Relaxed surfaces of Y5Pt7Se2 (I4/mmm)

Miller indices refer to the conventional cell with roughly a = 4.0 Å, c = 33.6 Å. A slab's termination, or an adsorbate's site, needn't be the most stable one. Unless it was free, the lattice is the bulk crystal's, which may come from another functional.

A (001) slab (7 Pt, 2 Se and 5 Y atoms), relaxed in r2SCAN:
14
Lattice="4.1034 0 0 0 4.1034 0 0 0 29.7489" pbc="T T F"
Se 0 0 7.594
Y 2.052 2.052 8.204
Y 0 0 10.688
Pt 2.052 2.052 10.868
Pt 2.052 0 12.8
Pt 0 2.052 12.8
Y 0 0 14.874
Pt 2.052 2.052 14.874
Pt 2.052 0 16.949
Pt 0 2.052 16.949
Pt 2.052 2.052 18.881
Y 0 0 19.061
Y 2.052 2.052 21.545
Se 0 0 22.155

A (114) slab (28 Pt, 8 Se and 20 Y atoms), relaxed in r2SCAN:
56
Lattice="5.8032 0 0 2.9016 17.9693 0 0 0 26.4409" pbc="T T F"
Pt 2.901 1.867 7.814
Y 5.803 1.973 7.887
Se 5.803 4.884 8.63
Pt 4.358 17.562 8.552
Pt 7.248 17.562 8.552
Y 2.902 4.424 8.666
Y 5.803 15.119 9.043
Pt 2.902 15.186 9.181
Se 2.901 7.417 9.358
Y 5.803 7.864 9.664
Pt 4.284 12.818 9.863
Pt 7.322 12.818 9.863
Y 2.902 10.305 10.397
Pt 5.803 10.467 10.398
Pt 5.803 1.01 10.511
Y 2.902 1.11 10.553
Pt 4.362 16.647 11.247
Pt 7.244 16.647 11.247
Y 5.803 3.582 11.325
Se 2.902 3.998 11.491
Pt 5.803 14.246 11.819
Y 2.902 14.235 11.89
Se 5.803 6.474 12.195
Y 2.901 6.936 12.304
Pt 4.359 11.773 12.496
Pt 7.247 11.774 12.496
Y 5.803 9.346 13.109
Pt 2.902 9.484 13.182
Pt 2.902 0.052 13.259
Y 5.803 0.19 13.332
Pt 4.346 15.732 13.945
Pt 7.261 15.731 13.945
Y 2.902 2.6 14.137
Se 5.803 3.062 14.246
Pt 2.902 13.259 14.622
Y 5.803 13.27 14.551
Se 2.901 5.538 14.95
Y 5.803 5.954 15.116
Pt 4.342 10.858 15.194
Pt 7.264 10.858 15.194
Y 2.902 8.425 15.887
Pt 5.803 8.526 15.93
Pt 2.901 17.038 16.043
Y 5.803 17.2 16.044
Pt 4.421 14.687 16.578
Pt 7.186 14.687 16.578
Y 5.803 1.672 16.777
Se 2.902 2.119 17.083
Pt 5.803 12.319 17.26
Y 2.901 12.386 17.398
Se 5.803 4.652 17.811
Y 2.901 5.112 17.775
Pt 4.347 9.943 17.889
Pt 7.26 9.943 17.889
Y 5.803 7.563 18.554
Pt 2.902 7.669 18.627

A (110) slab (28 Pt, 8 Se and 20 Y atoms), relaxed in r2SCAN:
56
Lattice="5.8032 0 0 -2.9016 17.0064 0 0 0 26.9063" pbc="T T F"
Pt -1.439 14.966 7.882
Pt 1.439 14.965 7.882
Se 0 7.176 9.04
Se 2.902 9.801 9.006
Y 0 0.045 9.068
Pt 2.902 4.074 9.139
Y 2.902 12.837 9.133
Pt 0 12.9 9.078
Pt 2.902 0.055 9.17
Y 0 4.176 9.219
Y 2.902 6.757 9.219
Y 0 10.233 9.179
Pt 1.47 2.079 10.483
Pt 4.333 2.079 10.483
Pt -1.457 14.959 10.601
Pt 1.457 14.959 10.601
Y 2.902 0.036 12.024
Pt 0 0.051 11.981
Pt 0 3.99 11.983
Y 2.902 4.154 12.007
Y 0 6.721 11.997
Se 2.902 7.215 12.025
Se 0 9.775 12.005
Y 2.902 10.266 11.97
Y 0 12.817 11.97
Pt 2.902 12.971 11.991
Pt -1.438 14.92 13.414
Pt 1.438 14.92 13.414
Pt 1.438 2.087 13.492
Pt 4.365 2.087 13.492
Pt 2.902 4.035 14.915
Y 0 4.19 14.937
Y 2.902 6.74 14.937
Se 0 7.232 14.901
Se 2.902 9.792 14.881
Y 0 10.286 14.909
Y 2.902 12.852 14.899
Pt 0 13.017 14.924
Pt 0 16.955 14.925
Y 2.902 16.971 14.882
Pt 1.457 2.047 16.305
Pt 4.347 2.047 16.305
Pt -1.47 14.927 16.423
Pt 1.47 14.927 16.423
Y 0 6.774 17.727
Y 2.902 10.249 17.687
Y 0 12.831 17.687
Pt 2.902 16.952 17.736
Pt 0 4.107 17.828
Y 2.902 4.169 17.774
Pt 2.902 12.933 17.767
Y 0 16.961 17.838
Se 2.902 7.205 17.901
Se 0 9.831 17.866
Pt 1.439 2.041 19.024
Pt 4.364 2.041 19.024

A (314) slab (56 Pt, 16 Se and 40 Y atoms), relaxed in r2SCAN:
112
Lattice="12.9762 0 0 -1.2976 17.2033 0 0 0 25.6353" pbc="T T F"
Pt 10.328 13.491 7.814
Y 3.961 13.527 7.929
Se 3.939 10.508 8.084
Pt 8.463 15.569 8.247
Pt 2.03 15.669 8.221
Y 10.484 10.892 8.307
Y 1.318 0.541 8.371
Se 10.435 7.884 8.421
Pt 7.724 0.581 8.538
Y 3.998 7.478 8.747
Pt 5.937 2.665 8.848
Pt 12.511 2.735 8.974
Pt 3.944 4.828 8.965
Y -0.039 13.763 8.959
Pt 6.483 13.792 8.955
Y 10.456 4.819 9.05
Pt 11.032 15.839 9.269
Pt 4.568 15.88 9.326
Se 0.022 10.699 9.386
Y 6.353 11.118 9.449
Pt 3.906 0.829 9.524
Y 10.386 0.822 9.457
Se 6.512 8.098 9.731
Pt 2.085 2.939 9.865
Pt 8.444 2.937 9.852
Y -0.116 7.694 9.906
Pt 0.062 5.028 10.227
Y 6.461 5.085 10.232
Pt 2.576 13.961 10.256
Y 9.108 13.827 10.351
Y 2.573 11.268 10.571
Pt 0.632 16.027 10.615
Pt 7.128 16.019 10.609
Se 9.045 10.847 10.724
Pt -0.039 0.863 10.903
Y 6.476 0.982 10.998
Y 9.092 7.82 11.014
Se 2.568 8.288 11.052
Pt 4.542 3.138 11.199
Pt 10.987 3.076 11.23
Pt 9.077 5.144 11.465
Y 2.638 5.305 11.509
Y 5.157 14.043 11.53
Pt 11.691 14.21 11.544
Y 11.698 11.523 11.935
Pt 3.211 16.196 11.906
Pt 9.711 16.241 11.897
Se 5.153 11.063 12.038
Y 2.58 1.196 12.094
Pt 9.135 1.155 12.146
Y 5.211 8.056 12.403
Se 11.655 8.51 12.37
Pt 0.622 3.325 12.455
Pt 7.155 3.371 12.513
Y 11.67 5.507 12.742
Pt 5.218 5.368 12.814
Pt 7.758 14.38 12.821
Y 1.306 14.241 12.894
Pt 5.821 16.377 13.122
Y 7.765 11.692 13.232
Pt -0.622 16.423 13.181
Se 1.321 11.238 13.265
Y 11.694 1.349 13.541
Pt 5.139 1.39 13.489
Se 7.823 8.685 13.597
Pt 3.265 3.507 13.738
Pt 9.765 3.552 13.73
Y 1.278 8.225 13.7
Pt 1.286 5.538 14.091
Y 7.819 5.706 14.105
Y 10.338 14.443 14.126
Pt 3.899 14.605 14.17
Pt 8.435 16.61 14.436
Pt 1.989 16.672 14.405
Y 7.798 1.563 14.637
Se 10.408 11.46 14.583
Y 3.884 11.928 14.621
Pt 1.336 1.682 14.732
Se 3.931 8.901 14.911
Pt 5.848 3.729 15.026
Pt 12.344 3.721 15.02
Y 10.403 8.48 15.064
Y 3.868 5.921 15.284
Pt 10.401 5.788 15.379
Pt -0.062 14.72 15.409
Y 6.515 14.663 15.403
Y 0.116 12.055 15.73
Pt 4.532 16.811 15.783
Pt 10.891 16.809 15.77
Se 6.464 11.65 15.904
Pt 10.368 1.716 16.111
Y 3.888 1.723 16.178
Y 6.623 8.63 16.186
Se -0.022 9.049 16.25
Pt 8.408 3.868 16.309
Pt 1.944 3.91 16.366
Y 2.521 14.929 16.585
Y 0.039 5.985 16.676
Pt 6.494 5.956 16.681
Pt 9.032 14.921 16.671
Pt 0.465 17.014 16.661
Pt 7.039 17.083 16.787
Y 8.978 12.27 16.888
Pt 6.55 1.964 17.098
Se 2.541 11.864 17.214
Y -0.02 2.004 17.264
Y 2.493 8.856 17.329
Pt 10.947 4.079 17.414
Pt 4.513 4.179 17.388
Se 9.038 9.24 17.551
Y 9.016 6.221 17.706
Pt 2.649 6.257 17.821

A (118) slab (35 Pt, 10 Se and 25 Y atoms), relaxed in r2SCAN:
70
Lattice="5.8032 0 0 2.9016 20.5894 0 0 0 28.2382" pbc="T T F"
Se 2.901 1.85 7.567
Y 5.803 2.273 7.983
Y 2.902 4.239 9.325
Y 5.803 9.168 9.309
Pt 5.803 13.953 9.343
Pt 5.803 4.439 9.428
Pt 1.518 6.764 9.435
Pt 4.285 6.764 9.435
Pt 2.902 9.193 9.446
Pt 4.345 11.619 9.499
Pt 7.261 11.619 9.5
Y 2.902 14.075 9.461
Se 5.803 0.041 9.802
Y 2.902 0.528 10.146
Y 5.804 16.136 10.854
Se 2.902 16.591 10.964
Y 5.803 2.477 11.662
Pt 5.803 7.544 11.741
Pt 2.902 2.631 11.752
Pt 1.443 5.004 11.763
Pt 4.36 5.004 11.763
Y 2.902 7.534 11.785
Pt 2.902 12.451 11.765
Y 5.803 12.53 11.847
Pt 1.436 10.019 11.86
Pt 4.367 10.019 11.86
Se 5.803 18.867 12.15
Y 2.901 19.264 12.461
Y 2.902 14.69 13.257
Se 5.803 15.039 13.501
Y 2.902 0.786 13.981
Pt 5.803 0.884 14.063
Pt 1.442 3.336 14.074
Pt 4.361 3.336 14.074
Pt 2.902 5.869 14.119
Y 5.803 5.869 14.119
Pt 1.442 8.402 14.164
Pt 4.361 8.402 14.164
Pt 5.803 10.853 14.176
Y 2.902 10.952 14.257
Se 2.901 17.288 14.737
Y 5.803 17.637 14.981
Y 5.803 13.063 15.777
Se 2.902 13.46 16.089
Pt 1.436 1.718 16.378
Pt 4.367 1.718 16.378
Y 2.902 19.797 16.391
Y 2.902 4.204 16.454
Pt 5.803 4.193 16.498
Pt 1.443 6.733 16.476
Pt 4.36 6.734 16.475
Pt 2.902 9.107 16.486
Pt 5.803 19.876 16.473
Y 5.803 9.261 16.576
Se 5.803 15.736 17.274
Y 2.901 16.191 17.385
Y 2.902 11.21 18.092
Se 5.803 11.696 18.436
Pt 1.458 0.119 18.739
Pt 4.345 0.119 18.739
Pt 2.902 2.545 18.792
Pt 1.518 4.974 18.803
Pt 4.285 4.974 18.803
Pt 5.803 7.298 18.81
Y 5.803 18.252 18.777
Y 5.803 2.57 18.929
Y 2.902 7.499 18.913
Pt 2.902 18.374 18.895
Y 5.803 9.465 20.255
Se 2.902 9.887 20.671

A (112) slab (56 Pt, 16 Se and 40 Y atoms), relaxed in r2SCAN:
112
Lattice="5.8032 0 0 0 34.5043 0 0 0 26.741" pbc="T T F"
Y 0 34.421 7.804
Pt 2.902 34.436 7.965
Pt 2.902 3.948 8.424
Pt 2.902 21.295 8.385
Y 0 21.419 8.433
Y 0 4.052 8.524
Se 0 7.028 8.816
Pt 1.438 14.902 8.846
Pt 4.365 14.902 8.846
Se 0 24.392 8.792
Y 2.902 6.581 8.928
Y 2.902 23.93 8.886
Pt 1.49 32.277 8.911
Pt 4.313 32.277 8.911
Se 2.902 9.617 9.167
Se 2.902 26.968 9.201
Pt 1.448 1.786 9.417
Pt 4.355 1.786 9.417
Y 0 10.022 9.4
Pt 1.446 19.175 9.422
Pt 4.357 19.175 9.422
Y 0 27.422 9.446
Y 2.902 12.602 9.747
Pt 0 12.681 9.695
Pt 0 30.092 9.816
Y 2.902 29.923 9.851
Y 2.902 16.827 10.313
Pt 0 16.891 10.296
Pt 0 34.077 10.631
Y 2.902 34.032 10.706
Pt 0 3.416 11.238
Pt 0 20.818 11.177
Y 2.902 20.909 11.217
Y 2.902 3.565 11.283
Pt 1.45 14.488 11.509
Pt 4.354 14.488 11.509
Y 0 23.469 11.639
Y 0 6.106 11.674
Se 2.902 23.899 11.745
Pt 1.436 31.717 11.69
Pt 4.367 31.717 11.69
Se 2.902 6.588 11.772
Se 0 9.131 12.123
Se 0 26.436 12.146
Y 2.902 9.617 12.163
Pt 1.442 18.583 12.239
Pt 4.362 18.583 12.239
Y 2.902 26.911 12.194
Pt 1.429 1.313 12.457
Pt 4.374 1.313 12.457
Y 0 12.15 12.526
Pt 2.902 12.288 12.589
Y 0 29.402 12.669
Pt 2.902 29.563 12.709
Y 0 16.304 13.22
Pt 2.902 16.306 13.205
Y 0 33.501 13.521
Pt 2.902 33.498 13.536
Pt 2.902 20.242 14.032
Y 0 20.403 14.072
Pt 2.902 3.012 14.152
Y 0 3.15 14.215
Pt 1.429 13.987 14.284
Pt 4.374 13.987 14.284
Y 2.902 22.893 14.547
Pt 1.442 31.222 14.501
Pt 4.362 31.222 14.501
Y 2.902 5.683 14.578
Se 0 6.169 14.618
Se 0 23.369 14.595
Se 2.902 8.712 14.969
Se 2.902 25.905 14.996
Y 0 9.194 15.067
Pt 1.436 18.087 15.051
Pt 4.367 18.087 15.051
Y 0 26.335 15.102
Pt 1.45 0.812 15.232
Pt 4.354 0.812 15.232
Y 2.902 11.735 15.458
Pt 0 11.885 15.503
Y 2.902 28.895 15.524
Pt 0 28.987 15.564
Y 2.902 15.773 16.035
Pt 0 15.728 16.11
Pt 0 32.914 16.445
Y 2.902 32.977 16.428
Pt 0 19.713 16.925
Y 2.902 19.882 16.89
Pt 0 2.619 17.046
Y 2.902 2.698 16.994
Y 0 5.278 17.341
Pt 1.448 13.514 17.324
Pt 4.355 13.514 17.324
Y 0 22.382 17.295
Pt 1.446 30.63 17.319
Pt 4.357 30.63 17.319
Se 2.902 22.836 17.54
Se 2.902 5.683 17.574
Y 2.902 8.719 17.813
Pt 1.49 17.528 17.83
Pt 4.313 17.528 17.83
Pt 1.438 0.398 17.895
Pt 4.365 0.398 17.895
Se 0 8.272 17.925
Se 0 25.413 17.949
Y 2.902 25.874 17.855
Y 0 11.248 18.217
Pt 2.902 11.352 18.317
Y 0 28.385 18.308
Pt 2.902 28.51 18.356
Pt 2.902 15.369 18.776
Y 0 15.383 18.937

A (112) slab (28 Pt, 8 Se and 20 Y atoms), relaxed in r2SCAN with the first 24 atoms held:
56
Lattice="5.8032 0 0 0 17.2522 0 0 0 26.0667" pbc="T T F"
Pt 1.451 13.99 10.918
Pt 4.352 13.99 10.918
Y 2.902 5.649 10.966
Se 0 6.146 11.051
Se 2.902 8.667 11.481
Pt 1.451 0.822 11.615
Pt 4.352 0.822 11.615
Y 0 9.163 11.566
Y 2.902 11.67 11.994
Pt 0 11.836 12.022
Pt 0 15.788 12.696
Y 2.902 15.788 12.696
Pt 0 2.488 13.37
Y 2.902 2.654 13.399
Y 0 5.161 13.827
Pt 1.451 13.502 13.778
Pt 4.352 13.502 13.778
Se 2.902 5.658 13.911
Se 0 8.179 14.341
Y 2.902 8.675 14.426
Pt 1.451 0.334 14.475
Pt 4.352 0.334 14.475
Y 0 11.182 14.854
Pt 2.902 11.348 14.882
Pt 0 3.482 7.716
Y 2.902 3.593 7.757
Se 2.902 6.563 8.109
Y 0 6.121 8.198
Pt 1.461 14.406 8.25
Pt 4.342 14.406 8.25
Se 0 9.158 8.553
Pt 1.453 1.368 8.774
Pt 4.351 1.368 8.774
Y 2.902 9.56 8.777
Pt 2.902 12.199 9.124
Y 0 12.121 9.16
Y 0 16.304 9.749
Pt 2.902 16.365 9.743
Pt 2.902 3.016 10.51
Y 0 3.124 10.549
Y 0 15.29 15.513
Pt 2.902 15.242 15.568
Pt 2.902 1.965 16.294
Y 0 2.146 16.257
Y 2.902 4.645 16.602
Pt 1.451 12.985 16.742
Pt 4.352 12.985 16.742
Se 0 5.108 16.84
Y 0 8.15 17.18
Se 2.902 7.693 17.259
Pt 1.413 17.051 17.28
Pt 4.39 17.051 17.28
Y 2.902 10.697 17.591
Pt 0 10.792 17.694
Pt 0 14.857 18.219
Y 2.902 14.867 18.357

A (111) slab (56 Pt, 16 Se and 40 Y atoms), relaxed in r2SCAN with the first 42 atoms held:
112
Lattice="5.8032 0 0 -2.9016 34.1364 0 0 0 26.6882" pbc="T T F"
Se 0 9.5 11.373
Y 2.902 10.002 11.415
Y 0 12.536 11.632
Pt 2.902 12.703 11.646
Pt -1.451 31.702 11.81
Pt 1.451 31.702 11.81
Y 0 16.698 11.987
Pt 2.902 16.698 11.987
Pt 1.451 1.694 12.163
Pt 4.352 1.694 12.163
Pt 2.902 20.693 12.327
Y 0 20.861 12.342
Y 2.902 23.395 12.558
Se 0 23.897 12.601
Se 2.902 26.445 12.818
Y 0 26.947 12.861
Y 2.902 29.481 13.077
Pt 0 29.648 13.091
Pt 1.451 14.51 13.256
Pt 4.352 14.51 13.256
Pt 0 33.643 13.432
Y 2.902 33.643 13.432
Pt -1.451 18.639 13.608
Pt 1.451 18.639 13.608
Pt 2.902 3.502 13.773
Y 0 3.669 13.787
Y 2.902 6.203 14.003
Se 0 6.705 14.046
Se 2.902 9.253 14.264
Y 0 9.755 14.306
Y 2.902 12.289 14.523
Pt 0 12.457 14.537
Pt -1.451 31.455 14.702
Pt 1.451 31.455 14.702
Pt 0 16.452 14.878
Y 2.902 16.452 14.878
Pt 1.451 1.448 15.054
Pt 4.352 1.448 15.054
Pt 0 20.446 15.218
Y 2.902 20.614 15.233
Y 0 23.148 15.449
Se 2.902 23.65 15.492
Y 2.902 34.057 7.696
Pt 0 34.079 7.839
Pt 2.902 4.051 8.002
Y 0 4.15 8.087
Pt -1.441 19.088 8.061
Pt 1.441 19.088 8.061
Se 0 7.174 8.185
Y 2.902 6.719 8.329
Se 2.902 9.785 8.418
Y 0 10.204 8.623
Pt 0 12.885 8.793
Y 2.902 12.778 8.871
Pt -1.414 31.989 8.975
Pt 1.414 31.989 8.975
Pt 1.45 1.94 9.127
Pt 4.353 1.94 9.127
Y 2.902 16.905 9.073
Pt 0 16.882 9.151
Pt 0 21.042 9.436
Y 2.902 21.111 9.489
Se 2.902 24.136 9.646
Y 0 23.695 9.758
Se 0 26.755 9.859
Y 2.902 27.223 10.051
Pt 2.902 29.919 10.138
Y 0 29.741 10.19
Pt 1.434 14.758 10.31
Pt 4.37 14.758 10.31
Pt 2.902 33.946 10.519
Y 0 33.903 10.579
Pt 0 3.714 10.828
Pt -1.455 18.871 10.767
Pt 1.455 18.871 10.767
Y 2.902 3.871 10.865
Y 0 6.438 11.093
Se 2.902 6.935 11.162
Se 0 26.198 15.707
Y 2.902 26.651 15.764
Y 0 29.237 15.95
Pt 2.902 29.334 15.981
Pt 1.446 14.283 16.097
Pt 4.357 14.283 16.097
Pt 2.902 33.307 16.423
Y 0 33.368 16.415
Y 2.902 3.449 16.648
Pt -1.468 18.396 16.554
Pt 1.468 18.396 16.554
Pt 0 3.37 16.689
Y 0 6.027 16.816
Se 2.902 6.433 17.001
Y 2.902 9.479 17.108
Se 0 9.051 17.23
Y 0 12.057 17.379
Pt 2.902 12.127 17.43
Pt -1.455 31.131 17.57
Pt 1.455 31.131 17.57
Pt 1.44 1.246 17.748
Pt 4.363 1.246 17.748
Pt 2.902 16.275 17.714
Y 0 16.251 17.791
Y 0 20.375 17.994
Pt 2.902 20.269 18.07
Y 2.902 22.949 18.246
Se 0 23.37 18.446
Y 0 26.443 18.55
Se 2.902 25.984 18.688
Pt 1.461 14.075 18.809
Pt 4.342 14.075 18.809
Y 2.902 28.994 18.767
Pt 0 29.112 18.802

A (116) slab (28 Pt, 8 Se and 20 Y atoms), relaxed in r2SCAN:
56
Lattice="5.8032 0 0 0 19.1047 0 0 0 24.5609" pbc="T T F"
Se 2.902 6.345 7.526
Pt 0 18.607 7.819
Y 0 6.836 7.889
Y 2.902 18.727 7.916
Pt 1.448 16.296 8.244
Pt 4.355 16.296 8.244
Y 0 13.821 8.34
Pt 2.902 13.875 8.493
Pt 1.524 11.453 8.792
Pt 4.279 11.453 8.792
Y 0 1.859 9.045
Y 2.902 8.905 9.007
Se 2.902 2.32 9.104
Pt 0 9.145 9.063
Se 0 4.772 9.995
Y 2.902 5.212 10.223
Pt 2.902 17.396 10.396
Y 0 17.486 10.467
Pt 1.433 14.988 10.763
Pt 4.37 14.988 10.763
Pt 0 12.517 10.96
Y 2.902 12.507 11.023
Pt 1.455 9.99 11.308
Pt 4.348 9.99 11.308
Y 0 7.49 11.524
Y 2.902 0.7 11.598
Pt 2.902 7.584 11.578
Se 0 1.081 11.809
Se 2.902 3.481 12.752
Y 0 3.862 12.963
Pt 0 16.083 12.983
Y 2.902 16.177 13.037
Pt 1.447 13.677 13.253
Pt 4.357 13.677 13.253
Y 0 11.16 13.538
Pt 2.902 11.15 13.601
Pt 1.468 8.679 13.798
Pt 4.335 8.679 13.798
Y 2.902 6.18 14.094
Pt 0 6.271 14.165
Y 0 18.455 14.338
Se 2.902 18.895 14.566
Se 0 2.243 15.457
Y 2.902 2.703 15.516
Pt 2.902 14.522 15.498
Y 0 14.762 15.554
Pt 1.378 12.214 15.769
Pt 4.425 12.214 15.769
Pt 0 9.792 16.067
Y 2.902 9.845 16.221
Pt 1.453 7.371 16.317
Pt 4.35 7.371 16.317
Y 0 4.94 16.645
Pt 2.902 5.06 16.742
Y 2.902 16.831 16.672
Se 0 17.322 17.035

A (111) slab (56 Pt, 16 Se and 40 Y atoms), relaxed in r2SCAN with the first 43 atoms held:
112
Lattice="5.8032 0 0 -2.9016 34.1364 0 0 0 27.0404" pbc="T T F"
Se 0 9.5 11.373
Y 2.902 10.002 11.415
Y 0 12.536 11.632
Pt 2.902 12.703 11.646
Pt -1.451 31.702 11.81
Pt 1.451 31.702 11.81
Y 0 16.698 11.987
Pt 2.902 16.698 11.987
Pt 1.451 1.694 12.163
Pt 4.352 1.694 12.163
Pt 2.902 20.693 12.327
Y 0 20.861 12.342
Y 2.902 23.395 12.558
Se 0 23.897 12.601
Se 2.902 26.445 12.818
Y 0 26.947 12.861
Y 2.902 29.481 13.077
Pt 0 29.648 13.091
Pt 1.451 14.51 13.256
Pt 4.352 14.51 13.256
Pt 0 33.643 13.432
Y 2.902 33.643 13.432
Pt -1.451 18.639 13.608
Pt 1.451 18.639 13.608
Pt 2.902 3.502 13.773
Y 0 3.669 13.787
Y 2.902 6.203 14.003
Se 0 6.705 14.046
Se 2.902 9.253 14.264
Y 0 9.755 14.306
Y 2.902 12.289 14.523
Pt 0 12.457 14.537
Pt -1.451 31.455 14.702
Pt 1.451 31.455 14.702
Pt 0 16.452 14.878
Y 2.902 16.452 14.878
Pt 1.451 1.448 15.054
Pt 4.352 1.448 15.054
Pt 0 20.446 15.218
Y 2.902 20.614 15.233
Y 0 23.148 15.449
Se 2.902 23.65 15.492
Se 0 26.198 15.709
Y 2.902 34.054 7.697
Pt 0 34.075 7.837
Pt 2.902 4.05 7.999
Y 0 4.149 8.085
Se 0 7.173 8.184
Y 2.902 6.718 8.33
Se 2.902 9.781 8.417
Y 0 10.197 8.625
Pt 0 12.885 8.787
Y 2.902 12.767 8.864
Pt -1.414 31.988 8.977
Pt 1.414 31.988 8.977
Pt 1.45 1.939 9.123
Pt 4.353 1.939 9.123
Y 2.902 16.941 9.157
Pt 0 16.932 9.268
Pt 0 21.007 9.481
Y 2.902 21.112 9.577
Se 2.902 24.129 9.651
Y 0 23.687 9.773
Se 0 26.741 9.851
Y 2.902 27.217 10.054
Pt 2.902 29.915 10.139
Y 0 29.738 10.19
Pt 1.448 14.761 10.281
Pt 4.355 14.761 10.281
Pt 2.902 33.948 10.519
Pt -1.448 18.9 10.632
Pt 1.448 18.9 10.632
Y 0 33.904 10.578
Pt 0 3.712 10.826
Y 2.902 3.868 10.863
Y 0 6.435 11.095
Se 2.902 6.933 11.163
Y 2.902 26.654 15.763
Y 0 29.24 15.951
Pt 2.902 29.337 15.981
Pt 1.458 14.278 16.104
Pt 4.345 14.278 16.104
Pt 2.902 33.309 16.421
Y 0 33.372 16.412
Pt -1.459 18.391 16.455
Pt 1.459 18.391 16.455
Y 2.902 3.444 16.649
Pt 0 3.362 16.687
Y 0 6.019 16.815
Se 2.902 6.417 17.001
Y 2.902 9.445 17.106
Se 0 9.023 17.223
Y 0 12.014 17.363
Pt 2.902 12.082 17.421
Pt -1.455 31.14 17.568
Pt 1.455 31.14 17.568
Pt 1.44 1.243 17.75
Pt 4.364 1.243 17.75
Y 0 16.204 17.833
Pt 2.902 16.208 17.807
Pt 2.902 20.347 18.127
Y 0 20.42 18.079
Y 2.902 22.999 18.264
Se 0 23.411 18.454
Y 0 26.459 18.553
Se 2.902 26.022 18.688
Pt 1.448 13.979 18.812
Pt 4.355 13.979 18.812
Y 2.902 29.01 18.771
Pt 0 29.128 18.804
Pt -1.448 18.238 19.171
Pt 1.448 18.238 19.171

A (110) slab (28 Pt, 8 Se and 20 Y atoms), relaxed in r2SCAN with the first 28 atoms held:
56
Lattice="5.8032 0 0 -2.9016 17.0064 0 0 0 25.4555" pbc="T T F"
Pt 0 0 10.552
Y 2.902 0 10.552
Pt 0 4.009 10.552
Y 2.902 4.178 10.552
Y 0 6.721 10.552
Se 2.902 7.224 10.552
Se 0 9.782 10.552
Y 2.902 10.286 10.552
Y 0 12.829 10.552
Pt 2.902 12.997 10.552
Pt 1.451 2.072 12.002
Pt 4.352 2.072 12.002
Pt -1.451 14.934 12.002
Pt 1.451 14.934 12.002
Y 0 0 13.453
Pt 2.902 0 13.453
Pt 2.902 4.009 13.453
Y 0 4.178 13.453
Y 2.902 6.721 13.453
Se 0 7.224 13.453
Se 2.902 9.782 13.453
Y 0 10.286 13.453
Y 2.902 12.829 13.453
Pt 0 12.997 13.453
Pt 1.451 2.072 14.904
Pt 4.352 2.072 14.904
Pt -1.451 14.934 14.904
Pt 1.451 14.934 14.904
Se 0 7.193 7.577
Se 2.901 9.814 7.577
Y 0 0 7.711
Pt 2.902 4.071 7.685
Pt 0 12.936 7.685
Pt 2.902 0 7.822
Y 0 4.182 7.774
Y 2.902 6.761 7.755
Y 0 10.246 7.755
Y 2.902 12.824 7.774
Pt 1.453 2.076 9.015
Pt 4.351 2.076 9.015
Pt -1.449 14.93 9.015
Pt 1.449 14.93 9.015
Y 2.902 4.215 16.322
Y 0 6.791 16.271
Y 2.902 10.216 16.271
Y 0 12.791 16.322
Pt 0 0 16.402
Y 2.902 0 16.441
Pt 0 4.14 16.371
Se 2.902 7.199 16.421
Se 0 9.808 16.421
Pt 2.902 12.866 16.371
Pt 1.454 2.137 17.614
Pt 4.349 2.137 17.614
Pt -1.447 14.869 17.614
Pt 1.447 14.869 17.614

A (211) slab (42 Pt, 12 Se and 30 Y atoms), relaxed in r2SCAN with the first 32 atoms held:
84
Lattice="9.1756 0 0 2.7527 17.0312 0 0 0 26.1831" pbc="T T F"
Pt 4.588 4.251 11.099
Pt 9.176 2.316 11.203
Pt 4.588 0.247 11.315
Pt 2.753 15.209 11.427
Pt 7.34 13.275 11.531
Y 7.34 10.567 11.677
Se 7.34 7.511 11.842
Y 7.34 4.468 12.006
Pt 2.753 2.366 12.12
Y 7.34 0.297 12.231
Pt 5.505 15.259 12.343
Y 10.093 13.156 12.456
Se 10.093 10.114 12.62
Y 10.093 7.057 12.785
Pt 0.918 4.35 12.931
Pt 5.505 2.415 13.036
Pt 0.918 0.346 13.147
Pt 8.258 15.308 13.259
Pt 3.67 13.374 13.363
Y 3.67 10.666 13.509
Se 3.67 7.609 13.674
Y 3.67 4.567 13.839
Pt 8.258 2.464 13.952
Y 3.67 0.395 14.064
Pt 11.011 15.358 14.175
Y 6.423 13.255 14.289
Se 6.423 10.213 14.453
Y 6.423 7.156 14.618
Pt 6.423 4.448 14.764
Pt 1.835 2.514 14.868
Pt 6.423 0.445 14.98
Pt 4.588 15.407 15.091
Pt 2.724 0.096 7.903
Pt 5.521 12.903 7.95
Se 5.58 7.269 8.125
Pt 10.29 15.113 8.115
Y 5.712 10.294 8.207
Y 5.488 0.07 8.517
Y 5.573 4.274 8.537
Pt 1.06 2.191 8.641
Pt 3.77 15.056 8.749
Y 8.251 13.071 8.828
Se 8.343 9.955 8.908
Pt 8.273 4.118 9.246
Y 8.213 6.846 9.2
Pt 3.72 2.262 9.262
Pt 8.247 0.317 9.442
Pt 6.421 15.118 9.552
Pt 11.056 13.083 9.692
Se 1.805 7.366 9.944
Y 1.773 10.431 9.951
Pt 6.407 2.227 10.245
Y 1.851 4.366 10.201
Y 1.827 0.199 10.466
Pt 9.155 15.206 10.543
Y 4.609 13.043 10.627
Se 4.577 10.011 10.785
Y 4.553 6.993 10.876
Pt 9.174 13.437 15.213
Y 9.211 10.707 15.426
Se 9.186 7.705 15.506
Y 9.168 4.695 15.636
Pt 4.611 2.524 15.744
Y 9.153 0.504 15.951
Y 2.742 13.326 16.067
Pt 7.348 15.491 16.052
Y 2.821 7.306 16.344
Se 2.785 10.346 16.353
Pt 2.728 4.661 16.599
Pt 7.344 2.609 16.728
Pt 2.766 0.37 16.856
Pt 5.503 13.564 17.038
Pt 10.02 15.464 16.964
Y 5.557 10.846 17.096
Se 5.427 7.763 17.388
Pt 0.838 2.751 17.49
Y 5.491 4.661 17.468
Pt 3.494 15.46 17.611
Y 5.559 0.627 17.72
Y 8.181 13.443 17.762
Y 8.06 7.414 18.085
Pt 3.497 2.606 18.175
Se 8.189 10.437 18.177
Pt 8.226 4.792 18.313
